Relaxed structures from a DFT study of interstitial H at the Ga core of the 30° Shockley partial in GaAs (F-43m)

They can include metastable forms and reference structures, such as a clean host or a free molecule. Learned potentials proposed many of the starting structures, and made any amorphous part.

The defect in the perfect supercell (As288Ga288H, charge -1), relaxed in r2SCAN:
577
Lattice="20.8284 -19.6372 0 20.8284 19.6372 0 0 0 16.0337" pbc="T T T"
As 20.827 -17.181 0.002
Ga 23.141 -16.363 0.002
As 16.198 -13.91 0.002
As 23.142 -13.909 0.002
Ga 18.512 -13.093 0.002
Ga 25.457 -13.09 0.002
As 11.57 -10.635 0
As 18.512 -10.638 0.002
As 25.456 -10.636 0.004
Ga 13.884 -9.818 0.001
Ga 20.826 -9.82 0.002
Ga 27.772 -9.816 0.005
As 13.884 -7.363 0.001
As 20.825 -7.366 0.002
As 27.763 -7.362 0.01
Ga 9.257 -6.543 0
Ga 16.198 -6.545 0.001
Ga 23.139 -6.547 0.003
Ga 30.08 -6.545 0.033
As 9.256 -4.089 0.001
As 16.198 -4.091 0.001
As 23.14 -4.092 0.004
As 30.08 -4.088 0.016
As 37.017 -4.086 0.02
Ga 4.625 -3.272 0.001
Ga 11.57 -3.271 0.001
Ga 18.514 -3.275 0.002
Ga 25.456 -3.274 0.006
Ga 32.396 -3.268 0.033
As 4.627 -0.817 0.001
As 11.57 -0.817 0.001
As 18.514 -0.822 0.001
As 25.456 -0.818 0.004
As 32.394 -0.812 0.009
As 39.343 -0.819 0
Ga -0.003 0.001 0.001
Ga 6.94 0.001 0.001
Ga 13.885 0.002 0.001
Ga 20.828 0 0.001
Ga 27.771 0.001 0.006
Ga 34.711 -0.002 0.005
As 6.941 2.455 0.002
As 13.886 2.454 0
As 20.827 2.454 -0.002
As 27.77 2.456 0.002
As 34.712 2.455 0.003
Ga 9.255 3.275 0.001
Ga 16.204 3.269 0.004
Ga 23.141 3.274 0
Ga 30.083 3.277 0.002
Ga 37.026 3.271 0.002
As 9.258 5.727 0.001
As 30.083 5.732 0.001
Ga 25.454 6.548 -0.001
Ga 32.398 6.548 0.001
Ga 11.572 6.556 0
As 11.563 9.009 0.02
Ga 27.769 9.822 -0.001
As 27.774 12.276 -0.001
Ga 23.147 13.09 0.003
As 23.142 15.546 -0.001
Ga 18.505 16.36 0
H 34.141 -6.955 0.811
Ga 19.668 -16.366 2.006
As 19.669 -13.911 2.006
As 26.613 -13.909 2.007
Ga 15.041 -13.091 2.006
Ga 21.983 -13.093 2.006
As 15.041 -10.636 2.005
As 21.983 -10.639 2.006
As 28.922 -10.633 2.013
Ga 10.413 -9.816 2.004
Ga 17.355 -9.819 2.006
Ga 24.297 -9.819 2.008
Ga 31.232 -9.796 2.022
As 10.415 -7.362 2.004
As 17.354 -7.365 2.005
As 24.29 -7.365 2.009
Ga 12.728 -6.544 2.005
Ga 19.668 -6.548 2.006
Ga 26.604 -6.546 2.013
As 5.786 -4.089 2.004
As 12.728 -4.09 2.005
As 19.67 -4.094 2.006
As 26.609 -4.09 2.012
Ga 8.099 -3.27 2.005
Ga 15.042 -3.272 2.006
Ga 21.984 -3.274 2.007
Ga 28.925 -3.271 2.019
Ga 35.846 -3.271 2.022
As 1.155 -0.819 2.005
As 8.1 -0.816 2.005
As 15.042 -0.819 2.005
As 21.985 -0.819 2.005
As 28.925 -0.815 2.012
As 35.865 -0.814 2.012
Ga 3.468 0 2.005
Ga 10.414 0.004 2.005
Ga 17.359 -0.005 2.006
Ga 24.299 0 2.007
Ga 31.238 0.009 2.012
Ga 38.181 -0.003 2.005
As 17.36 2.446 2.005
As 3.469 2.454 2.006
As 10.415 2.457 2.005
As 24.299 2.455 2.004
As 31.238 2.463 2.008
As 38.183 2.454 2.006
Ga 5.784 3.274 2.006
Ga 12.73 3.279 2.003
Ga 19.671 3.274 2.003
Ga 26.613 3.275 2.006
Ga 33.555 3.275 2.007
As 12.73 5.732 2.004
As 19.671 5.728 1.998
As 26.613 5.729 2.003
As 33.555 5.73 2.005
Ga 15.047 6.549 1.999
Ga 21.983 6.548 2.001
Ga 28.926 6.55 2.004
Ga 8.1 6.55 2.005
As 15.038 9 2.015
As 21.985 9.001 1.997
As 28.928 9.004 2.003
Ga 17.351 9.823 1.994
Ga 24.298 9.819 2.002
As 17.355 12.277 2.015
As 24.309 12.274 2.004
Ga 19.669 13.086 1.999
Ga 26.618 13.094 2.005
As 19.668 15.543 2.004
Ga 21.98 16.361 2.003
As 31.179 -7.346 2.069
Ga 33.462 -6.478 2.107
As 33.518 -4.037 2.069
As 20.825 -17.185 4.01
Ga 23.139 -16.366 4.01
As 16.198 -13.909 4.01
As 23.14 -13.912 4.011
Ga 18.512 -13.092 4.01
Ga 25.454 -13.092 4.011
As 11.571 -10.635 4.008
As 18.511 -10.638 4.01
As 25.449 -10.638 4.014
Ga 13.885 -9.817 4.009
Ga 20.826 -9.821 4.011
Ga 27.763 -9.817 4.017
As 13.886 -7.363 4.008
As 20.822 -7.367 4.01
As 27.728 -7.362 4.034
Ga 9.26 -6.543 4.009
Ga 16.199 -6.546 4.009
Ga 23.134 -6.547 4.013
Ga 30.031 -6.541 4.048
As 9.257 -4.089 4.009
As 16.199 -4.092 4.01
As 23.139 -4.092 4.012
As 30.071 -4.082 4.031
As 37.02 -4.09 4.017
Ga 4.626 -3.272 4.008
Ga 11.571 -3.27 4.009
Ga 18.514 -3.276 4.01
Ga 25.453 -3.273 4.015
Ga 32.376 -3.224 4.048
As 4.628 -0.817 4.009
As 11.571 -0.816 4.009
As 18.516 -0.824 4.009
As 25.455 -0.818 4.012
As 32.382 -0.779 4.034
As 39.338 -0.821 4.01
Ga 6.941 0.003 4.01
Ga 13.886 0.003 4.009
Ga 20.829 -0.001 4.009
Ga 27.769 0.003 4.015
Ga 34.708 0.006 4.016
As 6.942 2.457 4.01
As 13.886 2.456 4.008
As 20.83 2.453 4.006
As 27.769 2.458 4.011
As 34.711 2.461 4.014
Ga 9.257 3.278 4.01
Ga 16.203 3.27 4.007
Ga 23.143 3.273 4.008
Ga 30.082 3.281 4.012
Ga 37.026 3.273 4.011
As 9.257 5.731 4.01
As 16.204 5.721 4
As 23.143 5.727 4.004
As 30.084 5.734 4.009
Ga 18.516 6.547 4.003
Ga 25.456 6.547 4.007
Ga 32.399 6.548 4.009
Ga 11.573 6.553 4.008
As 11.567 9.007 4.017
As 18.513 9.001 3.999
As 25.458 9.001 4.005
Ga 13.879 9.838 4.012
Ga 20.827 9.817 4.002
Ga 27.771 9.821 4.007
As 13.862 12.289 4.029
As 20.836 12.271 4
As 27.776 12.275 4.008
Ga 16.179 13.091 4.012
Ga 23.146 13.091 4.006
As 23.142 15.546 4.008
Ga 18.507 16.359 4.008
Ga 20.823 19.634 4.009
Ga 19.667 -16.367 6.015
As 19.668 -13.912 6.015
As 26.613 -13.908 6.015
Ga 15.041 -13.091 6.015
Ga 21.982 -13.094 6.015
As 15.041 -10.636 6.014
As 21.98 -10.64 6.016
As 28.925 -10.633 6.019
Ga 10.415 -9.816 6.012
Ga 17.355 -9.819 6.015
Ga 24.293 -9.82 6.019
Ga 31.241 -9.811 6.022
As 10.419 -7.362 6.011
As 17.354 -7.365 6.014
As 24.276 -7.366 6.024
As 31.229 -7.356 6.029
Ga 19.668 -6.55 6.015
Ga 12.731 -6.544 6.013
Ga 26.583 -6.544 6.032
Ga 33.551 -6.542 6.012
As 5.786 -4.089 6.012
As 12.729 -4.09 6.013
As 19.671 -4.097 6.013
As 26.603 -4.088 6.024
As 33.544 -4.082 6.029
Ga 8.099 -3.27 6.013
Ga 15.043 -3.272 6.013
Ga 21.984 -3.275 6.016
Ga 28.917 -3.266 6.028
Ga 35.862 -3.275 6.022
As 1.155 -0.82 6.013
As 8.1 -0.816 6.014
As 15.043 -0.818 6.013
As 21.986 -0.821 6.013
As 28.92 -0.81 6.024
As 35.865 -0.817 6.019
Ga 3.468 0 6.014
Ga 10.414 0.004 6.013
Ga 17.359 -0.004 6.012
Ga 24.299 0 6.016
Ga 31.229 0.028 6.032
Ga 38.18 -0.004 6.015
As 17.361 2.449 6.009
As 3.47 2.454 6.014
As 10.415 2.458 6.014
As 24.301 2.454 6.012
As 31.234 2.477 6.023
As 38.182 2.453 6.015
Ga 5.784 3.275 6.014
Ga 12.73 3.278 6.013
Ga 19.673 3.272 6.01
Ga 26.614 3.275 6.015
Ga 33.554 3.278 6.018
As 12.73 5.731 6.013
As 19.674 5.725 6.006
As 26.615 5.729 6.011
As 33.555 5.732 6.015
Ga 15.047 6.547 6.002
Ga 21.987 6.545 6.008
Ga 8.1 6.55 6.015
Ga 28.927 6.55 6.013
As 15.043 9 6.006
As 21.988 8.999 6.006
As 28.93 9.004 6.011
Ga 17.358 9.818 6.005
Ga 24.301 9.819 6.009
As 17.357 12.273 6.005
As 24.306 12.273 6.008
Ga 19.671 13.087 6.002
Ga 26.617 13.094 6.011
As 19.668 15.543 6.012
Ga 21.981 16.361 6.012
As 20.826 -17.185 8.018
Ga 23.14 -16.366 8.018
As 16.197 -13.91 8.019
As 23.14 -13.911 8.019
Ga 18.511 -13.093 8.019
Ga 25.455 -13.091 8.02
As 11.57 -10.634 8.018
As 18.51 -10.638 8.019
As 25.453 -10.637 8.022
Ga 13.884 -9.817 8.018
Ga 20.824 -9.821 8.021
Ga 27.769 -9.817 8.024
As 13.885 -7.363 8.018
As 20.818 -7.367 8.023
As 27.756 -7.362 8.024
Ga 9.264 -6.543 8.014
Ga 16.198 -6.546 8.019
Ga 23.129 -6.546 8.028
Ga 30.071 -6.546 8.032
As 9.258 -4.088 8.017
As 16.199 -4.093 8.018
As 23.137 -4.092 8.024
As 30.079 -4.087 8.028
As 37.023 -4.094 8.024
Ga 4.627 -3.272 8.017
Ga 11.572 -3.269 8.017
Ga 18.515 -3.281 8.016
Ga 25.451 -3.271 8.027
Ga 32.394 -3.261 8.032
As 4.627 -0.817 8.018
As 11.572 -0.816 8.017
As 18.518 -0.83 8.011
As 25.452 -0.816 8.023
As 32.391 -0.805 8.024
As 39.339 -0.822 8.019
Ga 6.941 0.003 8.018
Ga 13.887 0.003 8.017
Ga 20.83 -0.003 8.017
Ga 27.766 0.004 8.027
Ga 34.71 0 8.024
As 6.943 2.457 8.018
As 13.887 2.456 8.017
As 20.832 2.451 8.013
As 27.768 2.459 8.023
As 34.711 2.456 8.021
Ga 9.258 3.278 8.018
Ga 16.203 3.27 8.011
Ga 23.145 3.271 8.015
Ga 30.079 3.285 8.027
Ga 37.025 3.272 8.02
As 9.258 5.731 8.019
As 16.204 5.723 8.005
As 23.147 5.725 8.011
As 30.082 5.738 8.021
Ga 18.517 6.545 8.01
Ga 25.459 6.546 8.015
Ga 32.398 6.549 8.02
Ga 11.575 6.552 8.02
As 11.572 9.005 8.024
As 18.517 8.998 8.009
As 25.461 9 8.012
Ga 13.893 9.817 8.014
Ga 20.83 9.816 8.009
Ga 27.773 9.821 8.015
As 13.889 12.27 7.981
As 20.834 12.271 8.005
As 27.783 12.275 8.01
Ga 16.203 13.085 8.014
Ga 23.146 13.09 8.01
As 23.142 15.546 8.016
Ga 18.509 16.358 8.02
Ga 20.824 19.634 8.018
Ga 19.668 -16.366 10.023
As 19.669 -13.911 10.023
As 26.614 -13.908 10.023
Ga 15.04 -13.091 10.023
Ga 21.983 -13.093 10.023
As 15.04 -10.637 10.023
As 21.983 -10.639 10.024
As 28.93 -10.633 10.027
Ga 10.413 -9.816 10.022
Ga 17.354 -9.819 10.024
Ga 24.297 -9.819 10.026
As 10.415 -7.362 10.021
As 17.352 -7.365 10.024
As 24.293 -7.364 10.027
As 31.236 -7.357 10.024
Ga 12.728 -6.544 10.022
Ga 19.665 -6.548 10.027
Ga 26.608 -6.546 10.032
Ga 33.558 -6.547 9.955
As 5.788 -4.088 10.02
As 12.727 -4.091 10.022
As 19.669 -4.094 10.024
As 26.611 -4.09 10.029
As 33.547 -4.088 10.024
Ga 8.1 -3.269 10.021
Ga 15.041 -3.273 10.022
Ga 21.982 -3.273 10.027
Ga 28.928 -3.273 10.034
Ga 35.866 -3.281 10.033
As 1.155 -0.82 10.022
As 8.101 -0.815 10.021
As 15.043 -0.821 10.021
As 21.983 -0.819 10.024
As 28.925 -0.816 10.029
As 35.867 -0.822 10.026
Ga 3.468 0 10.022
Ga 10.414 0.004 10.022
Ga 17.362 -0.016 10.013
Ga 24.297 0.001 10.027
Ga 31.239 0.005 10.031
Ga 38.181 -0.005 10.025
As 17.367 2.431 10.004
As 3.47 2.455 10.022
As 10.416 2.458 10.022
As 24.298 2.456 10.023
As 31.239 2.461 10.027
As 38.182 2.452 10.023
Ga 5.784 3.275 10.023
Ga 12.731 3.278 10.022
Ga 19.674 3.269 10.016
Ga 26.611 3.276 10.026
Ga 33.554 3.274 10.026
As 12.732 5.731 10.023
As 19.678 5.722 10.011
As 26.613 5.73 10.022
As 33.555 5.729 10.024
Ga 15.051 6.543 10.01
Ga 21.989 6.543 10.013
Ga 8.102 6.55 10.025
Ga 28.925 6.552 10.025
As 15.046 8.996 10.018
As 21.992 8.996 10.011
As 28.927 9.006 10.022
Ga 10.42 9.826 10.033
Ga 17.36 9.816 10.015
Ga 24.304 9.818 10.015
As 17.362 12.271 10.018
As 24.325 12.273 10.003
Ga 19.676 13.085 10.01
Ga 26.629 13.094 10.012
As 19.669 15.542 10.023
Ga 21.982 16.361 10.022
As 13.863 12.289 11.927
As 20.826 -17.184 12.027
Ga 23.14 -16.365 12.027
As 16.198 -13.91 12.027
As 23.141 -13.91 12.027
Ga 18.512 -13.093 12.027
Ga 25.456 -13.09 12.028
As 11.57 -10.635 12.026
As 18.512 -10.638 12.027
As 25.456 -10.636 12.029
Ga 13.884 -9.818 12.027
Ga 20.826 -9.82 12.028
Ga 27.773 -9.818 12.032
As 13.884 -7.363 12.027
As 20.824 -7.366 12.029
As 27.769 -7.363 12.031
Ga 9.257 -6.543 12.025
Ga 16.197 -6.545 12.028
Ga 23.139 -6.547 12.031
Ga 30.089 -6.549 12.043
As 9.256 -4.09 12.026
As 16.198 -4.092 12.027
As 23.14 -4.092 12.03
As 30.085 -4.091 12.037
As 37.025 -4.106 12.033
Ga 4.628 -3.27 12.024
Ga 11.57 -3.272 12.026
Ga 18.513 -3.275 12.028
Ga 25.456 -3.273 12.033
Ga 32.403 -3.275 12.043
As 4.629 -0.815 12.026
As 11.57 -0.819 12.026
As 18.514 -0.822 12.026
As 25.455 -0.818 12.03
As 32.397 -0.817 12.031
As 39.34 -0.823 12.028
Ga 6.942 0.004 12.026
Ga 13.884 0 12.025
Ga 20.827 0 12.027
Ga 27.77 0.001 12.033
Ga 34.713 -0.003 12.032
As 6.943 2.458 12.026
As 13.886 2.451 12.025
As 20.827 2.454 12.025
As 27.769 2.456 12.029
As 34.712 2.454 12.029
Ga 16.212 3.239 12.004
Ga 9.258 3.278 12.027
Ga 23.141 3.275 12.026
Ga 30.083 3.277 12.03
Ga 37.026 3.271 12.028
As 9.261 5.732 12.028
As 16.224 5.676 11.984
As 23.141 5.729 12.023
As 30.083 5.732 12.028
Ga 18.519 6.543 12.013
Ga 25.454 6.548 12.025
Ga 32.398 6.548 12.027
Ga 11.578 6.554 12.032
As 11.584 9.008 12.033
As 18.519 8.997 12.019
As 25.457 9.002 12.024
Ga 13.91 9.831 12.037
Ga 20.832 9.815 12.013
Ga 27.769 9.823 12.025
As 20.885 12.268 11.984
As 27.773 12.277 12.024
Ga 16.196 13.064 12.037
Ga 23.178 13.092 12.003
As 23.146 15.548 12.025
Ga 18.508 16.355 12.032
Ga 20.824 19.635 12.027
Ga 19.668 -16.366 14.031
As 19.669 -13.911 14.031
As 26.615 -13.906 14.032
Ga 15.041 -13.092 14.031
Ga 21.984 -13.092 14.031
As 15.041 -10.637 14.031
As 21.984 -10.638 14.032
As 28.934 -10.632 14.035
Ga 10.412 -9.816 14.03
Ga 17.355 -9.819 14.031
Ga 24.299 -9.819 14.033
As 10.414 -7.362 14.03
As 17.354 -7.365 14.031
As 24.296 -7.364 14.034
Ga 12.727 -6.544 14.031
Ga 19.668 -6.548 14.032
Ga 26.613 -6.547 14.036
Ga 33.551 -6.542 13.965
As 5.784 -4.09 14.03
As 12.727 -4.09 14.031
As 19.67 -4.094 14.032
As 26.613 -4.091 14.037
Ga 8.097 -3.272 14.03
Ga 15.041 -3.271 14.031
Ga 21.984 -3.273 14.033
Ga 28.93 -3.275 14.041
Ga 35.867 -3.286 14.039
As 1.16 -0.812 14.03
As 8.097 -0.819 14.031
As 15.042 -0.818 14.03
As 21.984 -0.819 14.031
As 28.927 -0.818 14.036
As 35.868 -0.825 14.035
Ga 3.472 0.005 14.03
Ga 10.41 -0.001 14.03
Ga 17.358 -0.002 14.031
Ga 24.299 0 14.033
Ga 31.242 0.001 14.036
Ga 38.18 -0.005 14.031
As 10.409 2.45 14.03
As 17.358 2.448 14.028
As 3.472 2.458 14.031
As 24.298 2.455 14.03
As 31.24 2.457 14.033
As 38.183 2.452 14.031
Ga 5.786 3.277 14.031
Ga 12.722 3.272 14.03
Ga 19.669 3.275 14.028
Ga 26.612 3.275 14.032
Ga 33.555 3.273 14.033
As 12.732 5.717 14.03
As 19.669 5.728 14.025
As 26.613 5.73 14.03
As 33.555 5.729 14.031
Ga 15.072 6.479 13.978
Ga 21.982 6.549 14.027
Ga 28.926 6.55 14.031
Ga 8.102 6.552 14.032
As 15.061 8.896 13.999
As 21.984 9.002 14.025
As 28.927 9.004 14.029
Ga 10.425 9.827 14.039
Ga 17.337 9.833 14.012
Ga 24.296 9.821 14.027
As 17.462 12.29 13.998
As 24.305 12.275 14.027
Ga 19.743 13.086 13.978
Ga 26.615 13.093 14.029
As 19.682 15.546 14.029
Ga 21.984 16.371 14.03
As 31.236 -7.356 14.056
As 33.547 -4.088 14.056
As 14.443 11.88 15.085
As 16.2 5.714 16.025
As 23.141 5.729 16.03
Ga 18.507 6.551 16.029
As 18.507 9.005 16.02
As 25.456 9.002 16.031
Ga 13.901 9.754 16.011
Ga 20.82 9.823 16.028
As 20.841 12.277 16.025
Ga 16.267 13.099 16.011
